Relaxed structures from a DFT study of Sn on N's site at the I1 stacking fault on (0001) in InN (P63mc)

They can include metastable forms and reference structures, such as a clean host or a free molecule. Learned potentials proposed many of the starting structures, and made any amorphous part.

A guest at one site (In108N107Sn, charge -1), relaxed in r2SCAN:
216
Lattice="10.6427 -6.1446 0 0 12.2892 0 -1.7738 1.0241 25.7689" pbc="T T T"
N 5.322 -3.07 2.139
N 8.87 -3.075 2.15
N -0.001 0.002 2.146
N 3.551 0.003 2.145
N 7.092 0.002 2.132
N 5.321 3.07 2.145
N 8.868 3.072 2.139
N 0.004 6.146 2.15
N 3.546 6.145 2.146
N 7.096 6.146 2.136
N 1.774 9.217 2.136
N 1.775 3.072 2.15
In 5.327 -1.025 2.829
In 8.864 -1.02 2.818
In 0.002 2.048 2.84
In 3.548 2.049 2.84
In 7.099 2.045 2.829
In 1.775 5.12 2.84
In 5.326 5.123 2.821
In 8.865 5.119 2.827
In 0.001 8.199 2.829
In 3.548 8.198 2.826
In 7.091 8.19 2.829
In 1.775 11.262 2.821
N 5.331 -1.029 4.99
N 8.858 -1.017 4.977
N -0.002 2.047 5.01
N 3.55 2.047 5.01
N 7.105 2.043 4.99
N 1.774 5.124 5.01
N 5.332 5.126 4.979
N 8.859 5.115 4.988
N 0 8.205 4.99
N 3.548 8.205 4.988
N 7.085 8.188 4.99
N 1.774 11.254 4.979
In 5.321 -3.072 5.699
In 8.85 -3.062 5.663
In 3.548 -0.02 5.665
In 7.093 0.002 5.699
In 1.774 3.073 5.699
In 5.339 3.083 5.665
In 8.869 3.073 5.699
In 7.097 6.146 5.698
In -0.018 6.156 5.663
In 3.565 6.156 5.664
In 1.774 9.215 5.698
In -0.001 12.269 5.664
N 8.832 -3.052 7.817
N 3.547 -0.041 7.819
N 5.356 3.093 7.819
N -0.037 6.165 7.817
N 3.583 6.165 7.818
N -0.001 12.248 7.818
N 5.32 -3.072 7.862
N 7.09 0.002 7.862
N 1.773 3.072 7.887
N 8.868 3.072 7.862
N 7.099 6.147 7.861
N 1.773 9.212 7.861
In -0.063 2.012 8.443
In 3.608 2.013 8.445
In 1.773 5.192 8.442
In 5.322 -1.027 8.566
In 8.865 -1.022 8.564
In 7.098 2.048 8.566
In 5.324 5.123 8.564
In 8.866 5.117 8.566
In -0.003 8.196 8.565
In 3.549 8.196 8.566
In 7.09 8.193 8.565
In 1.773 11.261 8.564
N -0.088 1.997 10.585
N 3.631 1.999 10.588
N 1.773 5.221 10.584
N 1.772 -1.024 10.733
N 5.321 -1.024 10.727
N 8.868 -1.026 10.732
N 7.095 2.046 10.726
N 5.319 5.119 10.732
N 8.866 5.119 10.727
N -0.001 8.193 10.726
N 3.546 8.194 10.726
N 7.092 8.191 10.726
In 1.77 3.074 10.921
In 8.875 -3.076 11.438
In 0.001 0.007 11.439
In 3.543 0.008 11.439
In 7.09 0.001 11.437
In 5.312 3.069 11.44
In 8.868 3.071 11.418
In 0.005 6.138 11.437
In 3.541 6.138 11.439
In 7.097 6.146 11.437
In 1.773 9.211 11.437
In 5.32 9.217 11.418
Sn 1.778 3.073 13.518
N 5.317 -3.07 13.582
N 8.716 -3.067 13.612
N 3.608 -0.127 13.614
N 7.057 0.019 13.616
N 5.472 3.078 13.613
N 8.871 3.066 13.582
N 7.13 6.164 13.616
N -0.078 6.259 13.613
N 3.629 6.269 13.613
N 1.773 9.172 13.616
N -0.069 12.154 13.613
In 8.906 -5.101 14.323
In 7.001 -2.011 14.324
In 5.281 1.047 14.324
In 8.791 1.077 14.323
In 7.188 4.133 14.324
In 1.774 7.12 14.323
In 5.4 7.229 14.323
In -0.013 10.14 14.324
In 3.555 10.145 14.324
In 1.765 0.655 14.44
In -0.325 4.272 14.435
In 3.87 4.28 14.435
N 7.077 -2.044 16.501
N 5.319 1.023 16.504
N 8.855 1.033 16.501
N 7.113 4.1 16.502
N 1.773 7.165 16.503
N 5.335 7.179 16.501
N 8.87 7.167 16.503
N -0.004 10.22 16.502
N 3.55 10.221 16.501
N 1.772 0.935 16.602
N -0.075 4.136 16.597
N 3.622 4.138 16.6
In 1.775 3.07 17.064
In 8.829 -3.088 17.228
In 3.578 -0.029 17.228
In 7.094 -0.001 17.192
In 5.36 3.057 17.228
In 8.869 3.069 17.208
In 7.095 6.143 17.192
In -0.008 6.182 17.226
In 3.556 6.183 17.227
In 1.773 9.213 17.192
In 5.321 9.215 17.208
In -0.033 12.259 17.229
N 1.774 3.071 19.282
N 8.853 -3.082 19.391
N 3.563 -0.011 19.392
N 7.098 -0.003 19.364
N 5.337 3.062 19.392
N 8.87 3.07 19.376
N 7.093 6.142 19.364
N -0.001 6.16 19.39
N 3.548 6.161 19.391
N 1.774 9.218 19.365
N 5.322 9.215 19.376
N -0.016 12.278 19.393
In 1.774 1.036 20.005
In 0.011 4.088 20.007
In 3.536 4.089 20.005
In 7.091 -2.044 20.062
In 5.33 1.018 20.067
In 8.863 1.023 20.061
In 7.101 4.1 20.061
In 1.773 7.176 20.066
In 5.328 7.169 20.062
In 8.861 7.163 20.067
In 0.002 10.232 20.062
In 3.545 10.232 20.061
N 8.868 -5.121 22.231
N 7.095 -2.046 22.227
N 1.774 1.028 22.187
N 5.325 1.022 22.231
N 8.866 1.023 22.227
N 0.004 4.094 22.188
N 3.544 4.094 22.187
N 7.098 4.099 22.226
N 1.774 7.169 22.23
N 5.325 7.168 22.228
N 0.002 10.237 22.228
N 3.547 10.237 22.226
In 5.323 -3.072 22.906
In 8.877 -3.068 22.892
In 0.008 0.004 22.891
In 3.54 0.003 22.887
In 7.096 -0.001 22.913
In 1.774 3.072 22.883
In 5.315 3.077 22.887
In 8.869 3.071 22.906
In 0 6.135 22.892
In 3.548 6.135 22.89
In 7.098 6.145 22.91
In 1.775 9.214 22.91
N 5.323 -3.071 25.07
N 8.873 -3.07 25.061
N 0.003 0.003 25.06
N 3.544 0.002 25.056
N 7.098 -0.001 25.077
N 1.773 3.073 25.054
N 5.318 3.076 25.056
N 8.869 3.071 25.07
N 0 6.14 25.061
N 3.547 6.141 25.06
N 7.098 6.145 25.072
N 1.775 9.215 25.072
In 3.549 -2.044 25.745
In -1.771 1.027 25.747
In 1.775 1.028 25.748
In 5.318 1.027 25.738
In 3.546 4.094 25.748
In 7.093 4.094 25.746
In 1.773 7.165 25.747
In 5.32 7.168 25.743
In 0 10.243 25.743
In 7.099 -2.051 25.753
In 0.003 4.095 25.752
In -1.769 7.168 25.753

A guest at one site (In108N107Sn, charge -1), relaxed in r2SCAN:
216
Lattice="10.6427 -6.1446 0 0 12.2892 0 -1.7738 1.0241 25.7689" pbc="T T T"
N 8.858 -3.066 2.135
N 3.548 -0.006 2.149
N 7.104 -0.006 2.122
N 1.77 3.074 2.15
N 5.326 3.073 2.149
N 8.879 3.078 2.135
N -0.011 6.149 2.135
N 7.107 6.149 2.135
N 3.548 6.154 2.122
N 1.775 9.203 2.135
N 5.321 9.204 2.136
N -0.009 12.283 2.122
In 7.095 -4.097 2.844
In 5.338 -1.036 2.81
In 8.868 -1.025 2.845
In -0.018 2.038 2.808
In 3.548 2.047 2.83
In 7.113 2.038 2.809
In 1.773 5.14 2.808
In 5.323 5.14 2.807
In 8.869 5.12 2.846
In 0 8.192 2.844
In 3.548 8.192 2.846
In 1.757 11.253 2.808
N 7.095 -4.097 5.006
N 5.354 -1.046 4.964
N 8.866 -1.023 5.009
N -0.036 2.029 4.962
N 3.548 2.048 5.01
N 7.131 2.029 4.963
N 8.871 5.121 5.009
N 1.772 5.159 4.962
N 5.324 5.159 4.961
N 0 8.192 5.006
N 3.548 8.189 5.01
N 1.741 11.243 4.962
In 3.547 -0.061 5.585
In 1.72 3.102 5.582
In 5.375 3.103 5.583
In 8.864 -3.071 5.708
In 0.005 0.002 5.712
In 7.09 0.002 5.713
In 8.874 3.073 5.708
In -0.004 6.147 5.708
In 3.548 6.138 5.712
In 7.099 6.147 5.708
In 1.773 9.211 5.708
In 5.322 9.211 5.709
N 3.547 -0.086 7.722
N 1.696 3.115 7.719
N 5.399 3.116 7.719
N 8.862 -3.063 7.869
N 0.026 0.014 7.884
N 7.069 0.014 7.885
N 8.875 3.081 7.87
N -0.011 6.144 7.87
N 3.548 6.114 7.884
N 7.106 6.145 7.87
N 1.779 9.206 7.87
N 5.315 9.207 7.871
In 3.547 2.051 8.11
In 7.094 -4.097 8.561
In 1.801 -1.028 8.58
In 5.293 -1.027 8.58
In 8.85 -1.014 8.569
In 0.01 2.073 8.579
In 7.084 2.074 8.581
In 1.757 5.096 8.579
In 5.339 5.097 8.581
In 8.888 5.131 8.57
In 0 8.191 8.561
In 3.547 8.17 8.569
N 7.092 -4.094 10.722
N 8.817 -0.996 10.739
Sn 3.551 2.047 10.715
N -0.149 2.074 10.749
N 7.244 2.075 10.75
N 8.92 5.148 10.739
N 1.681 5.221 10.75
N 5.42 5.232 10.75
N 3.548 8.131 10.739
N 0.003 8.186 10.722
N 1.724 11.121 10.75
N 5.363 -1.158 10.751
In 0.054 0.029 11.43
In 7.039 0.032 11.43
In 3.549 6.077 11.43
In 8.772 -3.02 11.454
In 8.966 3.123 11.453
In -0.091 6.193 11.453
In 7.189 6.2 11.453
In 1.773 9.105 11.454
In 5.319 9.111 11.453
In 3.539 -0.375 11.618
In 1.445 3.249 11.613
In 5.647 3.257 11.611
N 8.839 -3.049 13.638
N 0.017 0.008 13.618
N 7.079 0.008 13.618
N 8.901 3.095 13.638
N 3.548 6.123 13.618
N -0.036 6.156 13.637
N 7.133 6.157 13.637
N 1.781 9.176 13.638
N 5.315 9.176 13.638
N 3.548 -0.1 13.782
N 1.691 3.118 13.777
N 5.407 3.12 13.779
In 8.897 -5.096 14.326
In 7.059 -2.039 14.326
In 1.784 1.027 14.328
In 5.312 1.029 14.325
In 8.842 1.048 14.325
In 3.549 4.083 14.325
In 1.765 7.129 14.326
In 5.331 7.129 14.325
In 0.038 10.25 14.326
In -0.081 4.141 14.414
In 7.178 4.142 14.414
In 3.548 10.144 14.416
N 8.878 -5.113 16.5
N 7.084 -2.047 16.5
N 1.774 1.023 16.507
N 5.322 1.022 16.505
N 8.861 1.031 16.5
N 3.548 4.094 16.505
N 1.771 7.155 16.5
N 5.325 7.154 16.5
N 0.013 10.242 16.501
N -0.027 4.11 16.566
N 7.124 4.111 16.567
N 3.548 10.206 16.569
In 8.849 -3.074 17.208
In 0.006 0.002 17.189
In 3.548 -0.007 17.173
In 7.09 0.001 17.189
In 1.77 3.074 17.174
In 5.327 3.074 17.172
In 8.891 3.071 17.207
In 3.548 6.136 17.188
In -0.01 6.16 17.208
In 7.107 6.161 17.208
In 1.764 9.196 17.209
In 5.333 9.196 17.207
N 3.548 -0.002 19.349
N 5.322 3.071 19.348
N 8.864 -3.076 19.372
N 7.096 -0.002 19.359
N 1.773 3.071 19.351
N 8.877 3.069 19.371
N -0.001 6.149 19.372
N 3.548 6.143 19.358
N 7.099 6.15 19.373
N 1.769 9.209 19.373
N 5.327 9.209 19.371
N 0 12.288 19.359
In 3.549 -2.049 20.031
In 1.777 1.024 20.034
In 5.318 1.025 20.032
In 0.002 4.094 20.036
In 3.548 4.091 20.034
In 7.095 4.094 20.031
In 8.874 -5.121 20.054
In 7.094 -2.047 20.051
In 8.866 1.022 20.05
In 1.776 7.162 20.054
In 5.319 7.163 20.051
In 0.002 10.243 20.051
N 8.873 -5.121 22.218
N 3.549 -2.048 22.2
N 7.095 -2.049 22.214
N 1.775 1.024 22.204
N 5.32 1.024 22.202
N 8.869 1.023 22.214
N 0.001 4.094 22.206
N 3.547 4.094 22.204
N 7.095 4.093 22.2
N 1.775 7.164 22.218
N 5.319 7.165 22.214
N 0.001 10.242 22.214
In 8.871 -3.071 22.896
In 0.005 0 22.898
In 3.547 -0.002 22.889
In 7.093 0 22.889
In 1.775 3.071 22.893
In 5.322 3.072 22.889
In 8.868 3.073 22.89
In -0.002 6.14 22.896
In 3.549 6.138 22.898
In 7.095 6.14 22.887
In 1.777 9.217 22.887
In 5.319 9.216 22.89
N 7.096 -0.001 25.05
N 7.094 6.141 25.048
N 1.775 9.218 25.048
N 8.868 -3.07 25.061
N 0.003 -0.003 25.062
N 3.546 -0.004 25.056
N 1.774 3.071 25.061
N 5.323 3.073 25.056
N 8.869 3.072 25.052
N -0.003 6.143 25.061
N 3.551 6.142 25.062
N 5.321 9.216 25.052
In 7.09 -2.046 25.743
In 1.776 1.022 25.75
In 5.324 1.021 25.733
In 8.863 1.026 25.743
In 3.549 4.094 25.749
In 7.099 4.098 25.743
In 1.774 7.172 25.733
In 5.327 7.17 25.743
In 8.865 7.165 25.733
In 0.001 10.234 25.743
In 3.547 10.235 25.743
In 0 4.095 25.75

A guest at one site (In108N107Sn, charge -1), relaxed in r2SCAN:
216
Lattice="10.6427 -6.1446 0 0 12.2892 0 -1.7738 1.0241 25.7689" pbc="T T T"
In 8.871 -3.075 0.012
In 8.869 3.07 0.012
In 0.001 6.142 0.006
In 3.548 6.143 0.012
In 7.096 6.142 0.006
N 5.323 -3.071 2.155
N 8.87 -3.075 2.173
N 3.549 -0.003 2.154
N 7.093 -0.005 2.155
N 1.777 3.07 2.162
N 5.319 3.069 2.156
N 8.869 3.071 2.173
N 0.002 6.142 2.169
N 3.547 6.142 2.173
N 7.096 6.142 2.169
N 1.774 9.218 2.155
N 0.002 12.285 2.162
In 1.777 -1.026 2.846
In 5.322 -1.026 2.847
In 8.867 -1.024 2.846
In 0.003 2.044 2.846
In 3.549 2.044 2.846
In 7.092 2.043 2.84
In 5.322 5.115 2.846
In 0.004 8.192 2.846
In 3.549 8.195 2.839
In 7.093 8.192 2.846
In 1.774 5.117 2.853
In 8.871 5.119 2.853
N 5.326 -1.029 5.012
N 8.869 -1.025 5.007
N -0.001 2.047 5.012
N 3.551 2.046 5.012
N 7.094 2.044 5.002
N 1.774 5.123 5.017
N 5.321 5.117 5.007
N 8.865 5.116 5.017
N 0.001 8.192 5.007
N 3.549 8.193 5.002
N 7.095 8.19 5.007
N 1.775 11.261 5.012
In 8.864 -3.071 5.695
In 3.551 -0.004 5.694
In 7.101 0.001 5.698
In 1.775 3.072 5.694
In 5.328 3.072 5.697
In 8.868 3.063 5.696
In -0.005 6.147 5.698
In 3.554 6.148 5.696
In 7.089 6.145 5.698
In 1.775 9.209 5.698
In 5.322 9.209 5.698
In -0.001 12.285 5.694
N 8.858 -3.068 7.856
N 3.557 -0.007 7.858
N 7.11 0.003 7.858
N 1.774 3.08 7.858
N 5.333 3.076 7.858
N 8.866 3.054 7.856
N 7.08 6.147 7.858
N -0.012 6.153 7.858
N 3.56 6.154 7.856
N 1.774 9.202 7.858
N 5.325 9.2 7.858
N -0.008 12.282 7.858
In 5.344 -1.039 8.524
In -0.009 2.051 8.525
In 3.557 2.051 8.526
In 1.775 5.145 8.521
In 8.846 5.105 8.521
In 1.774 11.253 8.527
In 8.873 -1.027 8.572
In 7.093 2.043 8.573
In 5.317 5.118 8.571
In -0.002 8.195 8.572
In 3.55 8.194 8.573
In 7.098 8.187 8.572
N 5.372 -1.055 10.673
N 8.884 -1.032 10.737
N -0.004 2.049 10.683
N 3.552 2.049 10.683
N 7.083 2.036 10.737
N 5.307 5.112 10.736
N 8.818 5.089 10.671
N 1.774 5.178 10.67
N -0.002 8.207 10.737
N 3.55 8.207 10.737
N 7.108 8.181 10.737
N 1.774 11.258 10.683
In 3.594 -0.028 11.3
In 1.774 3.124 11.297
In -0.047 12.26 11.298
In 5.336 -3.075 11.436
In 8.884 -3.083 11.444
In 7.104 -0.014 11.436
In 5.307 3.062 11.444
In 8.855 3.069 11.436
In 7.087 6.13 11.435
In 0.007 6.155 11.435
In 3.542 6.156 11.435
In 1.774 9.232 11.445
N 3.62 -0.043 13.442
N 1.775 3.156 13.439
N -0.073 12.245 13.439
N 5.337 -3.07 13.605
N 8.895 -3.089 13.621
N 7.101 -0.018 13.604
N 5.296 3.055 13.621
N 8.853 3.073 13.604
N 7.09 6.127 13.603
N 0.012 6.155 13.604
N 3.537 6.155 13.603
N 1.774 9.245 13.621
In 1.772 1.024 13.856
In 7.119 -2.063 14.32
In 3.563 -2.026 14.313
In 5.31 0.996 14.313
In 8.87 1.022 14.294
In 0.03 4.096 14.311
In 3.52 4.097 14.312
In 7.073 4.081 14.32
In 8.882 7.14 14.313
In 1.774 7.193 14.319
In 5.322 7.167 14.294
In -0.016 10.263 14.313
Sn 1.772 1.02 16.444
N 7.145 -2.079 16.493
N 5.471 0.999 16.483
N 8.872 1.017 16.453
N 7.048 4.066 16.493
N -0.048 4.224 16.483
N 3.604 4.234 16.482
N 8.721 7.142 16.483
N 1.775 7.222 16.492
N 5.32 7.17 16.453
N -0.094 10.12 16.483
N 3.638 10.131 16.484
In 8.926 -3.11 17.178
In 7.191 -0.048 17.191
In 5.268 3.038 17.178
In 8.784 3.007 17.19
In 7 6.098 17.19
In -0.005 6.241 17.189
In 3.558 6.247 17.191
In 5.405 9.159 17.19
In 1.773 9.279 17.178
In 3.877 -0.184 17.336
In 1.783 3.447 17.333
In -0.326 12.097 17.331
N 8.875 -3.078 19.362
N 7.114 -0.01 19.369
N 5.318 3.067 19.363
N 8.855 3.056 19.368
N 7.077 6.135 19.368
N -0.002 6.159 19.368
N 3.551 6.16 19.369
N 1.775 9.22 19.363
N 5.337 9.202 19.368
N 3.626 -0.047 19.493
N 1.776 3.157 19.489
N -0.077 12.241 19.492
In 1.773 1.02 19.945
In 7.1 -2.054 20.056
In 5.367 1.038 20.103
In 8.87 1.02 20.075
In -0.035 4.122 20.1
In 3.585 4.123 20.102
In 7.092 4.092 20.055
In 1.774 7.171 20.055
In 5.322 7.166 20.075
In 8.825 7.181 20.101
In -0.008 10.192 20.102
In 3.556 10.192 20.101
N 7.095 -2.05 22.229
N 1.774 1.022 22.159
N 8.87 1.021 22.242
N 7.098 4.095 22.229
N 1.774 7.164 22.229
N 5.322 7.166 22.242
N 5.341 1.031 22.265
N -0.016 4.104 22.263
N 3.565 4.104 22.265
N 8.852 7.176 22.264
N 0 10.218 22.265
N 3.549 10.218 22.264
In 5.332 -3.077 22.93
In 8.861 -3.069 22.939
In 0.01 0.003 22.875
In 3.539 0.003 22.874
In 7.103 -0.009 22.93
In 1.774 3.059 22.876
In 5.332 3.076 22.938
In 8.861 3.067 22.93
In 7.09 6.136 22.93
In 0.004 6.15 22.93
In 3.546 6.151 22.93
In 1.775 9.203 22.938
N 5.327 -3.075 25.095
N 8.868 -3.074 25.102
N 0.003 0 25.057
N 3.545 0 25.055
N 7.099 -0.006 25.095
N 1.774 3.066 25.057
N 5.325 3.072 25.101
N 8.865 3.069 25.095
N 0.002 6.145 25.095
N 3.547 6.147 25.095
N 7.094 6.139 25.095
N 1.775 9.212 25.1
In 3.55 -2.042 25.756
In 1.775 1.022 25.751
In 5.316 1.016 25.756
In 0.008 4.091 25.761
In 3.54 4.091 25.757
In -0.001 10.247 25.756
In -1.767 13.306 25.761

A guest at one site (In108N107Sn, charge -1), relaxed in r2SCAN:
216
Lattice="10.6427 -6.1446 0 0 12.2892 0 -1.7738 1.0241 25.7689" pbc="T T T"
N 5.321 -3.072 2.139
N 8.83 -3.052 2.09
N 3.55 -0.042 2.092
N 7.096 0 2.14
N 1.773 3.073 2.145
N 5.359 3.092 2.092
N 8.869 3.072 2.139
N 7.094 6.144 2.139
N -0.037 6.168 2.09
N 3.584 6.169 2.091
N 1.774 9.218 2.139
N -0.003 12.246 2.09
In -0.06 2.014 2.704
In 3.605 2.015 2.708
In 1.774 5.189 2.704
In 1.773 -1.021 2.843
In 5.326 -1.027 2.841
In 8.872 -1.026 2.842
In 7.1 2.046 2.841
In 5.319 5.119 2.842
In 8.864 5.118 2.841
In 0 8.198 2.841
In 3.548 8.199 2.841
In 7.09 8.19 2.841
N -0.083 2.001 4.84
N 3.626 2.004 4.845
N 1.774 5.216 4.84
N 1.774 -0.998 5.014
N 5.332 -1.022 5.004
N 8.891 -1.037 5.014
N 7.1 2.038 5.003
N 5.3 5.108 5.013
N 8.857 5.121 5.003
N 0.007 8.203 5.003
N 3.541 8.204 5.003
N 7.089 8.183 5.003
In 1.77 3.075 5.196
In 5.321 -3.071 5.69
In 8.881 -3.095 5.709
In -0.014 0.022 5.709
In 3.56 0.023 5.709
In 7.113 -0.01 5.709
In 5.31 3.05 5.709
In 8.869 3.072 5.69
In 0.026 6.145 5.707
In 3.523 6.146 5.707
In 7.077 6.135 5.709
In 1.774 9.238 5.709
N 5.32 -3.067 7.849
Sn 1.772 3.07 7.795
N 8.872 3.067 7.849
N 8.722 -3.094 7.878
N 3.635 -0.106 7.879
N 7.143 -0.027 7.883
N 5.471 3.052 7.878
N 7.05 6.118 7.883
N -0.048 6.272 7.878
N 3.607 6.284 7.876
N 1.775 9.271 7.883
N -0.092 12.17 7.877
In 5.404 -1.078 8.584
In 8.923 -1.057 8.573
In 1.773 -0.962 8.574
In 7.19 2.004 8.585
In 5.271 5.091 8.574
In 8.785 5.059 8.584
In 7.001 8.15 8.584
In -0.005 8.29 8.584
In 3.558 8.297 8.585
In -0.318 1.863 8.716
In 3.87 1.873 8.722
In 1.784 5.489 8.718
N 1.775 -1.017 10.758
N 5.337 -1.036 10.761
N 8.877 -1.029 10.758
N 7.114 2.04 10.763
N 5.316 5.116 10.758
N 8.854 5.106 10.762
N -0.001 8.21 10.761
N 3.551 8.211 10.762
N 7.077 8.185 10.762
N -0.074 2.004 10.872
N 3.623 2.006 10.874
N 1.776 5.203 10.869
In 1.773 3.07 11.347
In 5.322 -3.073 11.473
In 8.828 -3.062 11.495
In 3.558 -0.042 11.496
In 7.102 -0.004 11.451
In 5.364 3.084 11.498
In 8.871 3.071 11.473
In 7.091 6.141 11.451
In -0.03 6.172 11.494
In 3.58 6.173 11.496
In 1.774 9.223 11.451
In -0.01 12.247 11.495
N 5.322 -3.073 13.647
N 7.091 0.002 13.63
N 1.774 3.072 13.568
N 8.87 3.071 13.647
N 7.101 6.147 13.63
N 1.774 9.21 13.63
N 8.853 -3.063 13.664
N 3.548 -0.02 13.665
N 5.339 3.082 13.666
N -0.016 6.152 13.663
N 3.565 6.153 13.664
N 0.001 12.269 13.665
In 8.873 -5.119 14.324
In 7.086 -2.037 14.342
In 1.774 1.037 14.304
In 5.319 1.025 14.324
In 8.854 1.025 14.342
In 0.012 4.089 14.304
In 3.535 4.089 14.304
In 7.107 4.108 14.341
In 1.774 7.163 14.324
In 5.338 7.171 14.342
In 0.006 10.225 14.342
In 3.543 10.225 14.341
N 8.871 -5.119 16.492
N 7.093 -2.044 16.506
N 1.774 1.029 16.477
N 5.322 1.024 16.493
N 8.864 1.023 16.506
N 0.004 4.093 16.479
N 3.543 4.093 16.478
N 7.1 4.101 16.505
N 1.774 7.166 16.492
N 5.327 7.169 16.507
N 0.002 10.235 16.507
N 3.546 10.234 16.505
In 5.322 -3.072 17.185
In 8.874 -3.07 17.169
In 0.005 0.002 17.168
In 3.543 0.001 17.164
In 7.091 0.002 17.187
In 1.774 3.072 17.173
In 5.318 3.075 17.164
In 8.869 3.071 17.185
In 0 6.139 17.169
In 3.548 6.139 17.168
In 7.102 6.148 17.184
In 1.775 9.209 17.184
N 5.323 -3.071 19.347
N 8.872 -3.071 19.338
N 0.002 0.002 19.337
N 3.545 0 19.332
N 1.773 3.072 19.34
N 5.319 3.074 19.332
N 8.868 3.07 19.347
N 0 6.141 19.338
N 3.546 6.142 19.337
N 7.099 6.145 19.346
N 1.775 9.213 19.346
N 7.095 0 19.351
In 8.872 -5.118 20.026
In 7.098 -2.051 20.028
In 3.547 -2.046 20.021
In 1.775 1.025 20.024
In 5.317 1.026 20.016
In 8.872 1.023 20.028
In 0.001 4.096 20.029
In 3.547 4.094 20.024
In 7.093 4.095 20.021
In 1.773 7.165 20.026
In 5.321 7.167 20.019
In 0.001 10.242 20.019
N 8.867 -5.12 22.191
N 7.095 -2.052 22.193
N 3.547 -2.047 22.183
N 1.777 1.024 22.19
N 5.318 1.026 22.177
N 8.872 1.026 22.193
N 0 4.096 22.196
N 3.549 4.093 22.19
N 7.094 4.096 22.183
N 1.772 7.17 22.191
N 5.322 7.169 22.179
N 0 10.24 22.179
In 8.869 -3.073 22.883
In 3.553 -0.002 22.875
In 7.09 0.003 22.862
In 1.775 3.071 22.881
In 5.326 3.069 22.875
In 8.869 3.079 22.873
In 0 6.145 22.883
In 3.552 6.146 22.865
In 7.09 6.142 22.872
In 1.773 9.223 22.872
In 5.316 9.213 22.873
In 0.001 12.284 22.865
N 3.559 -0.006 25.035
N 7.084 0.006 25.02
N 5.332 3.065 25.035
N 8.869 3.086 25.034
N 3.557 6.15 25.022
N 7.083 6.138 25.033
N 1.773 9.23 25.033
N 5.309 9.21 25.033
N 0 12.278 25.022
N 8.864 -3.075 25.051
N 1.779 3.069 25.05
N 0 6.15 25.052
In 3.547 -2.048 25.745
In 7.075 -2.038 25.705
In 1.775 1.003 25.708
In 5.321 1.024 25.746
In 8.85 1.036 25.705
In 0 4.096 25.731
In 3.567 4.106 25.707
In 7.095 4.097 25.745
In 8.867 7.146 25.706
In 1.793 7.181 25.706
In 5.322 7.169 25.744
In 0 10.24 25.745
